Relaxed structures: CaAl2As2

In CaAl2As2, every As atom was replaced by P, Sb or Bi. Each began in the structure of CaAl2As2, and the atoms and the lattice relaxed within its symmetry.

CaAl2As2 (R-3m), relaxed in N12 (VASP):
{"group": "R-3m", "cell": {"a": 3.925, "c": 25.095}, "sites": [["Al", "6c", 0, 0, 0.4495], ["As", "6c", 0, 0, 0.2578], ["Ca", "3a", 0, 0, 0]]}

CaAl2P2 (R-3m), relaxed in PBEsol (VASP):
{"group": "R-3m", "cell": {"a": 3.821, "c": 24.948}, "sites": [["Al", "6c", 0, 0, 0.4484], ["Ca", "3a", 0, 0, 0], ["P", "6c", 0, 0, 0.2585]]}

CaAl2P2 (R-3m), relaxed in N12 (VASP):
{"group": "R-3m", "cell": {"a": 3.776, "c": 24.591}, "sites": [["Al", "6c", 0, 0, 0.4482], ["Ca", "3a", 0, 0, 0], ["P", "6c", 0, 0, 0.2582]]}

CaAl2Sb2 (R-3m), relaxed in PBEsol (VASP):
{"group": "R-3m", "cell": {"a": 4.292, "c": 26.328}, "sites": [["Al", "6c", 0, 0, 0.4516], ["Ca", "3a", 0, 0, 0], ["Sb", "6c", 0, 0, 0.2569]]}

CaAl2Sb2 (R-3m), relaxed in N12 (VASP):
{"group": "R-3m", "cell": {"a": 4.259, "c": 26.043}, "sites": [["Al", "6c", 0, 0, 0.4515], ["Ca", "3a", 0, 0, 0], ["Sb", "6c", 0, 0, 0.2562]]}

CaAl2Bi2 (R-3m), relaxed in r2SCAN (VASP):
{"group": "R-3m", "cell": {"a": 4.423, "c": 26.914}, "sites": [["Al", "6c", 0, 0, 0.4526], ["Bi", "6c", 0, 0, 0.2563], ["Ca", "3a", 0, 0, 0]]}

CaAl2Bi2 (R-3m), relaxed in PBEsol (VASP):
{"group": "R-3m", "cell": {"a": 4.407, "c": 26.644}, "sites": [["Al", "6c", 0, 0, 0.4522], ["Bi", "6c", 0, 0, 0.2572], ["Ca", "3a", 0, 0, 0]]}

CaAl2Bi2 (R-3m), relaxed in N12 (VASP):
{"group": "R-3m", "cell": {"a": 4.408, "c": 26.486}, "sites": [["Al", "6c", 0, 0, 0.4523], ["Bi", "6c", 0, 0, 0.2565], ["Ca", "3a", 0, 0, 0]]}

CaAl2P2 (R-3m), held on the lattice of CaAl2As2, relaxed in r2SCAN (VASP):
{"group": "R-3m", "cell": {"a": 3.977, "c": 25.502}, "sites": [["Al", "6c", 0, 0, 0.4485], ["Ca", "3a", 0, 0, 0], ["P", "6c", 0, 0, 0.2568]]}

CaAl2P2 (R-3m), held on the lattice of CaAl2As2, relaxed in PBEsol (VASP):
{"group": "R-3m", "cell": {"a": 3.962, "c": 25.367}, "sites": [["Al", "6c", 0, 0, 0.4482], ["Ca", "3a", 0, 0, 0], ["P", "6c", 0, 0, 0.2577]]}

CaAl2P2 (R-3m), held on the lattice of CaAl2As2, relaxed in N12 (VASP):
{"group": "R-3m", "cell": {"a": 3.927, "c": 25.077}, "sites": [["Al", "6c", 0, 0, 0.4479], ["Ca", "3a", 0, 0, 0], ["P", "6c", 0, 0, 0.2573]]}
